Relaxed point defects in C2H4O2N (C2/m)

Each is one defect in a periodic cell, named by the atoms that it adds and removes. Nearby atoms may have rearranged, and its site needn't be the most stable one. Unless it was free, the lattice is the bulk crystal's, which may come from another functional.

F in place of one O atom (C28FH56N14O27, charge -1), loosely relaxed in r2SCAN+rVV10:
126
Lattice="0 10.4273 0 6.8531 5.2136 -7.6136 -4.0205 0 -11.425" pbc="T T T"
C 2.732 5.224 -17.234
C 1.554 5.21 -16.94
F 3.694 9.303 -16.486
O 3.65 11.573 -16.428
H 0.802 7.481 -15.788
H 1.953 8.71 -15.808
H 0.878 13.311 -15.822
H 2.121 12.148 -15.734
N 1.405 8.094 -15.203
N 1.47 12.741 -15.191
H 2.065 7.521 -14.627
H 0.776 8.667 -14.609
H 0.835 12.154 -14.623
H 2.054 13.354 -14.585
O 3.287 6.378 -14.055
O -0.786 9.278 -13.981
O -0.769 11.542 -14.004
O 3.303 14.543 -13.994
C 2.738 5.246 -13.83
C -1.313 10.416 -13.841
C 1.37 5.243 -13.397
C 4.204 10.424 -13.321
C 0.219 5.224 -12.967
C 2.823 10.427 -12.875
O -1.779 4.085 -12.653
C -1.201 5.219 -12.721
O 2.284 9.292 -12.707
O 2.288 11.557 -12.674
O -1.782 6.349 -12.633
H 3.533 8.051 -12.092
H 3.539 12.785 -12.071
H -0.517 2.908 -12.016
H -3.283 3.577 -11.966
H 4.739 6.859 -12.001
H -0.511 7.515 -11.996
H 0.729 8.695 -11.974
H 0.709 12.14 -11.982
H 4.74 13.983 -11.984
H -3.27 6.874 -11.93
N 4.078 7.439 -11.457
N 0.092 2.319 -11.413
N -3.975 2.989 -11.445
N -3.957 7.466 -11.408
N 0.109 8.097 -11.398
N 4.085 13.399 -11.438
H 3.382 6.845 -10.936
H 3.384 13.987 -10.918
H -3.429 2.377 -10.81
H 0.716 2.932 -10.834
H 0.726 7.478 -10.821
H 4.643 8.013 -10.81
H -3.406 8.08 -10.78
H -0.499 8.682 -10.805
H -0.529 12.175 -10.819
H 4.651 12.828 -10.791
O 1.926 4.056 -10.219
O 1.942 6.32 -10.221
O -2.156 9.338 -10.159
O -2.19 1.178 -10.139
C -0.079 5.207 -10.056
C 1.326 5.192 -10.124
C 5.438 10.414 -10.069
C -2.712 10.461 -10
C 4.025 10.407 -9.694
C -1.196 5.232 -9.472
C 2.852 10.399 -9.393
C -2.476 5.38 -9.112
C 5.562 5.22 -8.986
C 1.45 10.397 -8.985
O 5.028 6.354 -8.835
O 0.912 9.269 -8.818
O 0.919 11.531 -8.832
O 5.027 14.516 -8.829
H -1.764 2.801 -8.299
H 6.336 7.622 -8.279
H 2.184 8.024 -8.268
H 2.197 12.805 -8.293
H 3.407 3.567 -8.202
H 3.403 6.842 -8.191
H -1.953 7.561 -8.199
H -0.711 8.73 -8.153
H 6.346 13.251 -8.242
H -0.609 1.604 -8.086
N 2.751 13.404 -7.657
N -1.283 2.229 -7.599
N 2.744 7.422 -7.638
N -1.36 8.154 -7.589
H -2.008 1.688 -7.081
H 2.071 3.561 -7.13
H 2.066 6.832 -7.115
H 6.23 8.784 -7.096
H -0.727 2.844 -6.972
H -0.776 7.556 -6.976
H 3.304 7.998 -6.989
H -2.006 8.753 -7.038
H 6.264 12.098 -7.043
H 3.316 12.825 -7.013
O 0.509 4.069 -6.443
O 0.507 6.33 -6.429
O 4.649 9.29 -6.352
O 4.624 11.556 -6.397
C -0.057 5.199 -6.34
C 4.099 10.422 -6.228
C -1.481 5.195 -6.054
C 2.686 10.418 -5.849
C 1.509 10.416 -5.559
C 4.159 5.197 -5.167
C 0.093 10.416 -5.184
O -0.445 1.121 -5.04
O 3.617 4.062 -5.046
O 3.6 6.323 -5.018
O -0.447 9.286 -5.027
H 0.822 2.362 -4.428
H 2.05 3.546 -4.351
H 0.806 8.043 -4.417
H 2.025 6.851 -4.332
N 1.388 2.963 -3.802
N 1.367 7.44 -3.788
H 0.725 3.553 -3.265
H 1.958 2.382 -3.163
H 0.698 6.854 -3.249
H 1.936 8.02 -3.147
O -0.873 4.073 -2.623
O -0.881 6.336 -2.588
C 1.298 10.432 -2.034
C 0.121 10.435 -1.75

F in place of one O atom (C28FH56N14O27, atomic moments summing to 0.6 μB), loosely relaxed in r2SCAN+rVV10:
126
Lattice="0 10.4273 0 6.8531 5.2136 -7.6136 -4.0205 0 -11.425" pbc="T T T"
C 2.72 5.239 -17.263
C 1.54 5.215 -16.987
F 3.67 9.313 -16.507
O 3.65 11.594 -16.465
H 1.81 8.725 -15.881
H 0.736 7.452 -15.752
H 0.846 13.313 -15.813
H 2.07 12.14 -15.748
N 1.337 8.113 -15.214
N 1.431 12.725 -15.189
H 2.04 7.598 -14.649
H 0.708 8.686 -14.612
H 0.789 12.131 -14.631
H 2.017 13.317 -14.571
O 3.299 6.389 -14.063
O -0.775 11.538 -13.98
O 3.312 14.556 -13.978
C 2.765 5.26 -13.86
O -0.802 9.276 -13.936
C -1.328 10.417 -13.814
C 1.362 5.263 -13.464
C 0.19 5.242 -13.156
C 4.222 10.413 -13.249
C -1.225 5.225 -12.791
C 2.82 10.413 -12.844
O -1.767 4.089 -12.684
O 2.279 9.282 -12.695
O 2.287 11.544 -12.668
O -1.775 6.35 -12.632
H 3.569 8.043 -12.083
H 3.577 12.773 -12.06
H -0.492 2.869 -12.042
H -3.338 3.563 -12.004
H -3.335 6.916 -11.959
H 4.791 6.863 -11.986
H -0.503 7.556 -11.995
H 0.723 12.104 -11.961
H 4.793 13.961 -11.971
H 0.735 8.726 -11.945
N 0.089 2.288 -11.413
N 4.128 7.448 -11.447
N -4.001 7.509 -11.425
N 0.096 8.136 -11.379
N 4.133 13.377 -11.429
H 3.454 6.862 -10.905
H 3.452 13.966 -10.9
H -3.45 2.371 -10.839
H 0.694 2.895 -10.818
H 0.692 7.527 -10.78
H 4.695 8.039 -10.813
H -3.44 8.114 -10.8
H -0.531 8.727 -10.809
H -0.556 12.15 -10.835
H 4.697 12.797 -10.785
O 1.935 4.053 -10.22
O 1.944 6.327 -10.201
O -2.16 9.357 -10.153
O -2.196 1.194 -10.143
C 1.372 5.192 -10.067
C 5.462 10.413 -10.05
C -2.716 10.478 -10.011
C -0.014 5.207 -9.741
C 4.051 10.401 -9.672
C -1.203 5.224 -9.407
C 2.876 10.393 -9.379
C -2.512 5.365 -9.072
C 5.538 5.235 -8.998
C 1.472 10.396 -8.982
O 5.001 14.53 -8.854
O 5.006 6.369 -8.849
O 0.932 9.271 -8.809
O 0.939 11.532 -8.843
H -1.713 2.736 -8.339
H 6.288 7.609 -8.288
H 2.211 12.79 -8.274
H 6.299 13.302 -8.253
H 3.42 3.556 -8.187
H 3.424 6.867 -8.158
H -1.891 7.639 -8.237
H 2.199 8.05 -8.227
H -0.541 1.582 -8.057
H -0.634 8.775 -8.11
N -1.237 2.212 -7.603
N 2.762 7.443 -7.603
N -1.315 8.191 -7.585
N 2.765 13.393 -7.641
H -1.958 1.681 -7.075
H 2.091 3.55 -7.11
H 2.091 6.85 -7.078
H 6.204 8.78 -7.108
H 6.218 12.138 -7.062
H -0.706 2.86 -6.986
H -0.762 7.564 -6.971
H 3.322 8.017 -6.953
H -1.966 8.778 -7.03
H 3.332 12.816 -6.997
O 0.515 4.077 -6.409
O 0.506 6.338 -6.393
O 4.633 11.57 -6.372
C -0.039 5.205 -6.281
O 4.668 9.309 -6.32
C 4.107 10.437 -6.205
C -1.457 5.198 -5.94
C 2.691 10.422 -5.84
C 1.512 10.414 -5.555
C 4.148 5.187 -5.192
C 0.094 10.414 -5.193
O -0.446 1.12 -5.062
O 3.622 4.049 -5.066
O 3.586 6.304 -5.018
O -0.441 9.283 -5.041
H 0.818 2.337 -4.441
H 2.046 3.518 -4.369
H 0.799 8.063 -4.415
H 2.009 6.866 -4.33
N 1.387 2.938 -3.817
N 1.358 7.459 -3.785
H 0.725 3.532 -3.282
H 1.955 2.356 -3.177
H 0.686 6.875 -3.247
H 1.929 8.038 -3.144
O -0.847 4.075 -2.617
O -0.857 6.337 -2.556
C 1.278 10.441 -2.026
C 0.097 10.45 -1.756
N 0.011 2.98 -0.04

F in place of one O atom (C28FH56N14O27, charge +1), loosely relaxed in HSE06:
126
Lattice="0 10.4273 0 6.8531 5.2136 -7.6136 -4.0205 0 -11.425" pbc="T T T"
C 2.69 5.245 -17.271
C 1.517 5.223 -16.997
O 3.664 11.529 -16.533
H 1.656 8.691 -15.908
H 1.873 12.149 -15.791
H 0.663 7.398 -15.681
H 0.749 13.379 -15.741
N 1.261 8.091 -15.188
N 1.337 12.747 -15.164
H 2.003 7.617 -14.646
H 0.642 8.664 -14.581
H 0.698 12.164 -14.591
H 1.992 13.288 -14.577
O 3.287 6.369 -14.069
O 3.291 14.543 -14.015
C 2.761 5.243 -13.885
O -0.835 9.291 -13.913
O -0.812 11.539 -13.947
C -1.36 10.423 -13.792
C 1.35 5.244 -13.483
C 4.22 10.408 -13.275
C 0.187 5.233 -13.172
C 2.817 10.408 -12.845
C -1.217 5.225 -12.748
O 2.29 9.284 -12.688
O 2.298 11.534 -12.671
O -1.741 4.094 -12.597
O -1.746 6.342 -12.542
H -3.382 3.52 -12.054
H 3.601 8.03 -12.099
H 3.608 12.786 -12.08
H -0.476 2.813 -12.036
H 4.847 6.875 -11.99
H -3.382 6.957 -12.008
H -0.489 7.61 -11.99
H 0.731 12.045 -11.956
H 4.846 13.951 -11.987
H 0.739 8.786 -11.946
N 4.186 7.469 -11.462
N 4.184 13.366 -11.451
N 0.079 8.222 -11.381
N 0.078 12.635 -11.41
H -3.494 2.323 -10.906
H 3.553 6.896 -10.885
H 4.754 8.088 -10.861
H -3.491 8.166 -10.872
H -0.577 8.821 -10.856
H -0.594 12.063 -10.872
H 3.54 13.949 -10.896
H 0.654 2.783 -10.779
H 4.748 12.764 -10.829
H 0.648 7.654 -10.739
O -2.224 1.183 -10.152
O 1.926 4.069 -10.193
O 1.936 6.338 -10.169
O -2.195 9.359 -10.158
C 5.482 10.423 -10.076
C 1.428 5.204 -10.038
C -2.746 10.471 -10.015
C 0.002 5.207 -9.658
C 4.075 10.399 -9.676
C -1.173 5.22 -9.396
C 2.911 10.394 -9.371
C -2.548 5.32 -9.078
C 5.506 5.239 -9.014
C 1.511 10.401 -8.966
F -3.144 4.112 -8.948
O 4.971 6.362 -8.873
O 4.971 14.539 -8.883
O 0.979 9.284 -8.779
O 0.979 11.527 -8.808
H -1.688 2.524 -8.37
H 6.241 7.575 -8.342
H -1.785 7.846 -8.324
H 6.252 13.337 -8.316
H 3.447 3.537 -8.159
H 2.236 8.08 -8.18
H 2.247 12.762 -8.228
H 3.454 6.894 -8.121
H -0.475 1.481 -7.977
H -0.53 8.895 -8.019
N 6.827 12.764 -7.674
N -1.211 2.1 -7.578
N 2.793 7.465 -7.565
N -1.261 8.301 -7.578
N 2.794 13.379 -7.609
H 6.168 8.736 -7.161
H 2.119 3.534 -7.088
H 6.165 12.188 -7.125
H -1.926 1.587 -7.031
H -0.722 2.811 -7.005
H 2.121 6.873 -7.049
H -0.763 7.607 -6.995
H -1.943 8.847 -7.022
H 3.362 12.815 -6.961
H 3.35 8.03 -6.912
O 0.49 4.082 -6.476
O 0.475 6.332 -6.463
C -0.046 5.205 -6.324
O 4.719 9.325 -6.292
O 4.672 11.573 -6.344
C 4.154 10.444 -6.188
C -1.466 5.2 -5.957
C 2.737 10.429 -5.825
C 1.568 10.414 -5.539
C 4.128 5.188 -5.186
C 0.145 10.409 -5.184
O 3.609 4.056 -5.054
O -0.398 1.102 -5.046
O 3.572 6.299 -5.019
O -0.393 9.285 -5.04
H 0.824 2.337 -4.433
H 2.045 3.519 -4.365
H 0.814 8.057 -4.413
H 2.02 6.861 -4.323
N 1.383 2.948 -3.815
N 1.366 7.451 -3.784
H 0.716 3.544 -3.297
H 0.69 6.869 -3.257
H 1.94 2.371 -3.167
H 1.925 8.032 -3.142
O -0.84 4.09 -2.639
O -0.845 6.343 -2.578
C 1.243 10.437 -2.019
C 0.067 10.443 -1.761
N -0.03 2.938 -0.097

F in place of one O atom (C28FH56N14O27, atomic moments summing to 0.6 μB), loosely relaxed in HSE06:
126
Lattice="0 10.4273 0 6.8531 5.2136 -7.6136 -4.0205 0 -11.425" pbc="T T T"
C 2.71 5.247 -17.272
C 1.538 5.222 -16.992
F 3.679 9.344 -16.511
O 3.667 11.589 -16.437
H 1.807 8.737 -15.879
H 0.736 7.467 -15.761
H 0.862 13.302 -15.82
H 2.086 12.134 -15.736
N 1.327 8.128 -15.221
N 1.436 12.717 -15.191
H 2.023 7.613 -14.653
H 0.692 8.695 -14.627
H 0.786 12.128 -14.642
H 2.008 13.311 -14.572
O 3.281 6.391 -14.083
O -0.813 9.284 -13.951
O -0.786 11.536 -13.998
O 3.302 14.569 -13.988
C 2.76 5.268 -13.88
C -1.331 10.421 -13.826
C 1.353 5.266 -13.479
C 0.191 5.246 -13.17
C 4.233 10.404 -13.231
C -1.223 5.229 -12.792
C 2.828 10.41 -12.829
O -1.756 4.101 -12.683
O 2.298 9.284 -12.682
O 2.303 11.533 -12.654
O -1.761 6.348 -12.622
H 3.578 8.029 -12.077
H 3.587 12.776 -12.05
H -0.486 2.862 -12.048
H -3.342 3.573 -12.008
H 4.793 6.85 -11.974
H -0.497 7.569 -11.993
H 0.723 12.1 -11.955
H 4.795 13.964 -11.958
H -3.326 6.91 -11.943
H 0.742 8.731 -11.938
N 0.09 2.285 -11.416
N 4.129 7.433 -11.441
N -3.994 7.499 -11.414
N 0.098 8.147 -11.378
N 4.131 13.385 -11.421
H 3.449 6.853 -10.908
H 3.442 13.972 -10.907
H -3.455 2.388 -10.846
H 0.691 2.896 -10.828
H 0.685 7.535 -10.78
H 4.689 8.023 -10.808
H -3.437 8.104 -10.791
H -0.529 8.738 -10.813
H -0.559 12.156 -10.839
H 4.688 12.811 -10.773
O -2.213 1.2 -10.157
O 1.917 4.065 -10.242
O 1.934 6.326 -10.217
O -2.169 9.375 -10.16
C 1.367 5.198 -10.08
C 5.457 10.412 -10.056
C -2.724 10.489 -10.015
C -0.012 5.198 -9.73
C 4.048 10.399 -9.669
C -1.196 5.229 -9.403
C 2.881 10.389 -9.373
C -2.502 5.361 -9.054
C 5.548 5.231 -8.982
C 1.474 10.391 -8.971
O 5.021 6.359 -8.833
O 0.939 9.271 -8.8
O 0.946 11.521 -8.832
O 5.018 14.534 -8.836
H -1.712 2.735 -8.33
H 6.293 7.618 -8.291
H 2.214 12.803 -8.282
H 3.423 3.563 -8.189
H 3.422 6.859 -8.159
H -1.901 7.62 -8.209
H 2.196 8.033 -8.232
H 6.311 13.291 -8.24
H -0.543 1.58 -8.064
H -0.646 8.759 -8.119
N 2.765 13.403 -7.65
N -1.235 2.203 -7.604
N 2.759 7.432 -7.609
N -1.318 8.188 -7.579
H -1.955 1.674 -7.081
H 2.092 3.554 -7.12
H 2.092 6.843 -7.082
H 6.197 8.788 -7.122
H 6.223 12.132 -7.056
H -0.704 2.844 -6.988
H -0.761 7.572 -6.965
H 3.315 8.012 -6.968
H -1.96 8.782 -7.03
H 3.329 12.821 -7.013
O 0.507 4.077 -6.416
O 0.502 6.329 -6.393
O 4.618 11.565 -6.392
C -0.035 5.201 -6.276
O 4.655 9.319 -6.343
C 4.099 10.438 -6.22
C -1.455 5.19 -5.922
C 2.685 10.418 -5.847
C 1.517 10.407 -5.556
C 4.151 5.192 -5.179
C 0.103 10.407 -5.173
O 3.634 4.057 -5.059
O -0.434 1.106 -5.046
O 3.597 6.306 -5.013
O -0.427 9.282 -5.017
H 0.819 2.345 -4.442
H 2.045 3.521 -4.373
H 0.799 8.048 -4.405
H 2.009 6.857 -4.323
N 1.385 2.946 -3.823
N 1.357 7.444 -3.779
H 0.725 3.538 -3.291
H 1.95 2.364 -3.186
H 0.686 6.863 -3.245
H 1.923 8.025 -3.142
O -0.86 4.081 -2.627
O -0.87 6.33 -2.558
C 1.276 10.441 -2.027
C 0.106 10.451 -1.749
N 0.008 2.993 -0.047

F in place of one O atom (C28FH56N14O27, charge -1), loosely relaxed in HSE06:
126
Lattice="0 10.4273 0 6.8531 5.2136 -7.6136 -4.0205 0 -11.425" pbc="T T T"
C 2.719 5.241 -17.254
C 1.55 5.221 -16.964
F 3.704 9.33 -16.459
O 3.674 11.594 -16.398
H 0.918 13.273 -15.857
H 0.809 7.51 -15.806
H 1.955 8.736 -15.811
H 2.182 12.134 -15.73
N 1.403 8.119 -15.217
N 1.498 12.719 -15.211
H 0.858 12.135 -14.653
H 2.054 7.544 -14.643
H 0.767 8.685 -14.626
H 2.05 13.349 -14.601
O 3.269 6.386 -14.082
O -0.789 9.283 -13.994
O -0.766 11.535 -14.031
O 3.294 14.563 -14.003
C -1.304 10.418 -13.856
C 2.735 5.259 -13.846
C 1.372 5.258 -13.386
C 4.234 10.414 -13.279
C 0.23 5.236 -12.968
C 2.838 10.415 -12.844
O -1.769 4.095 -12.674
C -1.197 5.223 -12.721
O 2.303 9.29 -12.693
O 2.311 11.538 -12.658
O -1.775 6.345 -12.641
H 3.54 8.014 -12.074
H -0.51 2.914 -12.022
H -3.268 3.61 -11.961
H 4.731 6.82 -11.967
H -0.515 7.514 -11.987
H 0.721 8.686 -11.968
H 0.701 12.144 -11.983
H 3.546 12.802 -12.046
H 4.728 14.007 -11.952
H -3.254 6.864 -11.914
N 0.094 2.329 -11.419
N -3.964 3.029 -11.444
N -3.942 7.448 -11.392
N 4.066 7.398 -11.434
N 0.107 8.091 -11.394
N 4.069 13.427 -11.414
H 3.354 6.815 -10.924
H 3.35 14.009 -10.912
H -3.425 2.414 -10.812
H 0.721 2.947 -10.85
H 0.724 7.464 -10.826
H 4.621 7.969 -10.784
H -3.398 8.058 -10.762
H -0.493 8.674 -10.798
H -0.527 12.196 -10.823
H 4.626 12.868 -10.756
O -2.208 1.191 -10.154
O 1.904 4.055 -10.231
C -0.108 5.213 -10.156
C 1.297 5.187 -10.161
O 1.915 6.312 -10.232
O -2.162 9.365 -10.166
C 5.429 10.412 -10.075
C -2.715 10.478 -10.014
C 4.018 10.397 -9.679
C -1.219 5.236 -9.543
C 2.853 10.388 -9.374
C -2.473 5.376 -9.108
C 5.585 5.23 -8.967
C 1.443 10.389 -8.974
O 5.055 6.355 -8.812
O 0.915 9.266 -8.804
O 0.92 11.518 -8.822
O 5.056 14.533 -8.804
H -1.745 2.827 -8.298
H 6.352 7.664 -8.278
H 2.174 8.006 -8.272
H 2.198 12.825 -8.312
H 3.408 3.579 -8.211
H 3.399 6.835 -8.197
H -1.988 7.5 -8.161
H -0.749 8.683 -8.183
H 6.364 13.233 -8.221
H -0.609 1.615 -8.097
N 2.754 2.987 -7.674
N -1.281 2.234 -7.61
N 2.74 7.409 -7.647
N -1.379 8.125 -7.59
H -2.015 1.695 -7.11
H 2.078 3.562 -7.141
H 2.07 6.821 -7.12
H -2.012 8.74 -7.051
H 6.24 8.82 -7.099
H -0.731 2.83 -6.968
H -0.783 7.559 -6.969
H 3.297 7.99 -7.007
H 6.281 12.08 -7.032
H 3.316 12.826 -7.043
O 0.51 4.065 -6.433
O 0.513 6.315 -6.412
O 4.633 9.303 -6.367
O 4.595 11.552 -6.424
C -0.035 5.191 -6.314
C 4.08 10.424 -6.248
C -1.458 5.191 -5.99
C 2.668 10.417 -5.852
C 1.501 10.409 -5.553
C 4.155 5.197 -5.17
C 0.086 10.407 -5.168
O 3.626 4.067 -5.051
O -0.44 1.109 -5.021
O 3.608 6.317 -5.01
O -0.439 9.282 -4.997
H 0.823 2.365 -4.421
H 2.049 3.543 -4.353
H 0.803 8.03 -4.397
H 2.019 6.844 -4.319
N 1.389 2.966 -3.803
N 1.362 7.427 -3.774
H 0.73 3.557 -3.268
H 1.959 2.388 -3.167
H 0.697 6.843 -3.238
H 1.931 8.004 -3.136
O -0.892 4.077 -2.639
O -0.901 6.33 -2.587
C 1.308 10.432 -2.037
C 0.142 10.438 -1.742

B in place of one C atom (BC27H56N14O28, charge -1), loosely relaxed in r2SCAN+rVV10:
126
Lattice="0 10.4273 0 6.8531 5.2136 -7.6136 -4.0205 0 -11.425" pbc="T T T"
H 2.333 8.636 -18.375
H 2.335 12.219 -18.375
C 2.667 5.214 -17.282
C 1.485 5.219 -16.974
O 3.678 9.298 -16.438
O 3.677 11.558 -16.435
H 0.868 7.53 -15.849
H 2.096 8.713 -15.781
H 2.094 12.144 -15.78
H 0.867 13.327 -15.849
N 1.444 8.128 -15.228
N 1.442 12.729 -15.227
H 0.789 8.721 -14.685
H 0.789 12.136 -14.683
H 2.02 7.544 -14.596
H 2.018 13.314 -14.596
O 3.319 6.345 -13.958
O -0.795 9.297 -14.026
O -0.796 11.557 -14.026
O 3.319 14.511 -13.958
C -1.336 10.427 -13.881
C 2.778 5.215 -13.829
C 1.361 5.217 -13.481
C 0.18 5.214 -13.219
C 4.275 10.428 -13.184
C -1.242 5.213 -12.884
O -1.784 6.342 -12.751
C 2.858 10.427 -12.817
O -1.783 4.083 -12.749
O 2.319 9.297 -12.668
O 2.318 11.558 -12.669
H -0.508 2.831 -12.071
H -0.509 7.594 -12.071
H 4.777 6.893 -11.972
H 3.556 8.08 -12.041
H 3.554 12.775 -12.042
H 4.775 13.962 -11.972
H -3.317 3.488 -11.944
H -3.316 6.939 -11.944
H 0.619 8.827 -11.918
H 0.621 12.026 -11.917
N -0.029 2.209 -11.404
N -3.91 2.863 -11.372
N 4.128 7.48 -11.417
N -3.909 7.564 -11.373
N -0.03 8.217 -11.404
N 4.126 13.375 -11.417
H -0.834 1.659 -10.875
H 3.468 6.893 -10.87
H -0.835 8.767 -10.876
H 3.466 13.962 -10.87
H -3.243 2.22 -10.814
H 0.537 2.771 -10.755
H 0.536 7.654 -10.756
H 4.707 8.061 -10.786
H -3.242 8.208 -10.815
H 4.706 12.794 -10.787
O -2.109 1.22 -10.265
O -2.108 9.207 -10.265
O 1.908 4.082 -10.155
O 1.909 6.344 -10.156
B -2.642 10.427 -10.103
C 1.368 5.214 -10.014
C 5.472 10.427 -10.034
C -0.052 5.214 -9.658
C 4.063 10.429 -9.651
C -1.229 5.213 -9.373
C 2.886 10.428 -9.368
C -2.641 5.214 -8.979
C 5.539 5.213 -9.042
C 1.481 10.426 -8.966
O 5 6.344 -8.893
O 4.999 14.509 -8.892
O 0.951 9.294 -8.806
O 0.952 11.559 -8.806
H -1.908 2.81 -8.307
H -1.909 7.616 -8.305
H -0.683 1.646 -8.209
H 3.462 3.533 -8.155
H 3.464 6.893 -8.155
H 6.351 7.523 -8.178
H 2.23 8.072 -8.223
H -0.684 8.781 -8.21
H 2.23 12.781 -8.222
H 6.352 13.332 -8.179
N -1.333 2.238 -7.663
N -1.334 8.19 -7.662
N 2.807 7.477 -7.601
N 2.806 13.377 -7.6
H -1.989 1.657 -7.108
H 2.15 3.541 -7.058
H 2.152 6.887 -7.058
H -1.989 8.772 -7.108
H -0.765 2.837 -7.042
H -0.765 7.592 -7.041
H 3.379 8.065 -6.966
H 3.379 12.79 -6.965
O 0.541 4.081 -6.405
O 0.541 6.346 -6.405
C 0.008 5.214 -6.252
O 4.623 9.295 -6.333
O 4.624 11.559 -6.333
C 4.084 10.427 -6.198
C -1.402 5.216 -5.861
C 2.659 10.427 -5.847
C 1.478 10.426 -5.579
C 4.115 5.211 -5.168
C 0.06 10.427 -5.216
O -0.482 1.131 -5.07
O -0.482 9.297 -5.069
O 3.557 4.082 -5.011
O 3.563 6.343 -5.012
H 0.802 2.361 -4.452
H 0.803 8.066 -4.452
H 2.036 3.539 -4.346
H 2.039 6.888 -4.346
N 1.368 2.943 -3.813
N 1.371 7.483 -3.814
H 0.712 3.525 -3.26
H 0.715 6.902 -3.26
H 1.938 2.346 -3.188
H 1.94 8.081 -3.188
O -0.848 4.081 -2.578
O -0.849 6.347 -2.579
C 1.272 10.429 -2.091
C 0.093 10.428 -1.813

B in place of one C atom (BC27H56N14O28, charge +1), loosely relaxed in r2SCAN+rVV10:
126
Lattice="0 10.4273 0 6.8531 5.2136 -7.6136 -4.0205 0 -11.425" pbc="T T T"
B 2.741 5.499 -17.152
C 1.343 5.393 -16.98
O 3.712 9.341 -16.495
O 3.72 11.608 -16.477
H 0.999 7.703 -15.859
H 0.841 13.109 -15.901
H 2.208 8.866 -15.698
H 2.137 12.035 -15.742
N 1.53 8.266 -15.186
N 1.445 12.619 -15.232
H 0.838 8.829 -14.653
H 1.989 13.289 -14.654
H 2.072 7.644 -14.557
H 0.815 12.043 -14.638
O 3.275 14.517 -14.096
O 3.278 6.353 -13.992
O -0.759 9.264 -14.022
C 2.738 5.214 -13.896
O -0.753 11.529 -13.926
C -1.29 10.393 -13.815
C 1.329 5.198 -13.514
C 0.155 5.187 -13.214
C 4.32 10.481 -13.196
C -1.257 5.198 -12.818
C 2.9 10.489 -12.847
O -1.792 6.337 -12.689
O 2.366 9.353 -12.716
O 2.343 11.613 -12.711
O -1.796 4.071 -12.627
H -0.427 7.558 -12.118
H 3.593 8.104 -12.072
H 0.871 8.68 -12.087
H 3.594 12.834 -12.068
H -0.57 2.804 -12.002
H -3.415 3.676 -12.033
H -3.367 6.862 -12.02
H 4.812 6.918 -11.968
H 0.772 12.161 -12.044
H 4.826 14.008 -11.967
N 0.233 8.085 -11.521
N 0.14 2.297 -11.44
N 4.154 7.514 -11.433
N 4.156 13.425 -11.43
H 0.739 2.965 -10.906
H 3.498 6.922 -10.89
H 0.819 7.442 -10.95
H -0.307 8.681 -10.888
H 3.492 14.01 -10.889
H -3.6 2.616 -10.774
H 4.712 8.112 -10.798
H -0.299 12.103 -10.757
H 4.72 12.832 -10.794
H -3.506 7.862 -10.705
O 1.916 4.07 -10.206
O 1.97 6.327 -10.195
O 5.93 9.356 -10.164
O -1.81 9.5 -10.146
C 1.401 5.211 -10.045
C 5.411 10.497 -10.027
C -2.778 10.148 -9.868
O -2.933 1.12 -9.742
C -0.006 5.233 -9.674
C 3.99 10.502 -9.676
C -1.183 5.256 -9.393
C 2.81 10.464 -9.4
C 5.58 5.226 -8.969
C -2.598 5.258 -9.017
C 1.393 10.406 -9.045
O 0.786 11.511 -8.953
O 5.046 6.366 -8.885
O 0.917 9.252 -8.863
O 5.029 14.532 -8.786
H 2.169 12.81 -8.353
H 6.249 7.675 -8.301
H 2.214 8.055 -8.306
H -1.875 2.902 -8.19
H 3.405 3.538 -8.195
H 3.474 6.902 -8.203
H -1.813 7.517 -8.156
H 6.309 13.309 -8.21
H -0.678 1.688 -8.113
H -0.588 8.706 -8.095
N 2.795 7.479 -7.67
N 6.758 8.338 -7.687
N 2.731 13.362 -7.687
N -1.322 2.29 -7.565
N 6.831 12.619 -7.634
N -1.255 8.134 -7.539
H 6.046 8.934 -7.213
H 6.117 12.007 -7.183
H 2.066 3.5 -7.121
H 2.148 6.879 -7.125
H 3.286 12.735 -7.077
H -1.992 1.711 -7.024
H 3.34 8.09 -7.037
H -1.927 8.731 -7.022
H -0.731 2.866 -6.935
H -0.69 7.568 -6.884
O 0.552 4.036 -6.362
O 4.582 9.316 -6.355
O 4.592 11.575 -6.424
O 0.661 6.298 -6.29
C 0.064 5.187 -6.194
C 4.045 10.453 -6.235
C -1.352 5.243 -5.846
C 2.645 10.459 -5.839
C 1.468 10.451 -5.554
C 4.128 4.942 -5.251
O 4.013 6.305 -5.278
C 0.059 10.414 -5.183
O -0.515 1.099 -5.041
O 3.37 4.023 -5.013
O -0.456 9.272 -5.027
H 1.862 6.902 -4.455
H 0.756 8.15 -4.359
H 0.655 2.231 -4.288
H 1.822 3.446 -4.298
N 1.356 7.504 -3.802
N 1.228 2.862 -3.695
H 0.578 3.467 -3.156
H 0.718 6.926 -3.22
H 2.028 8.036 -3.216
H 1.853 2.325 -3.072
O -0.882 6.406 -2.542
C 1.322 10.386 -1.987
C 0.145 10.412 -1.697
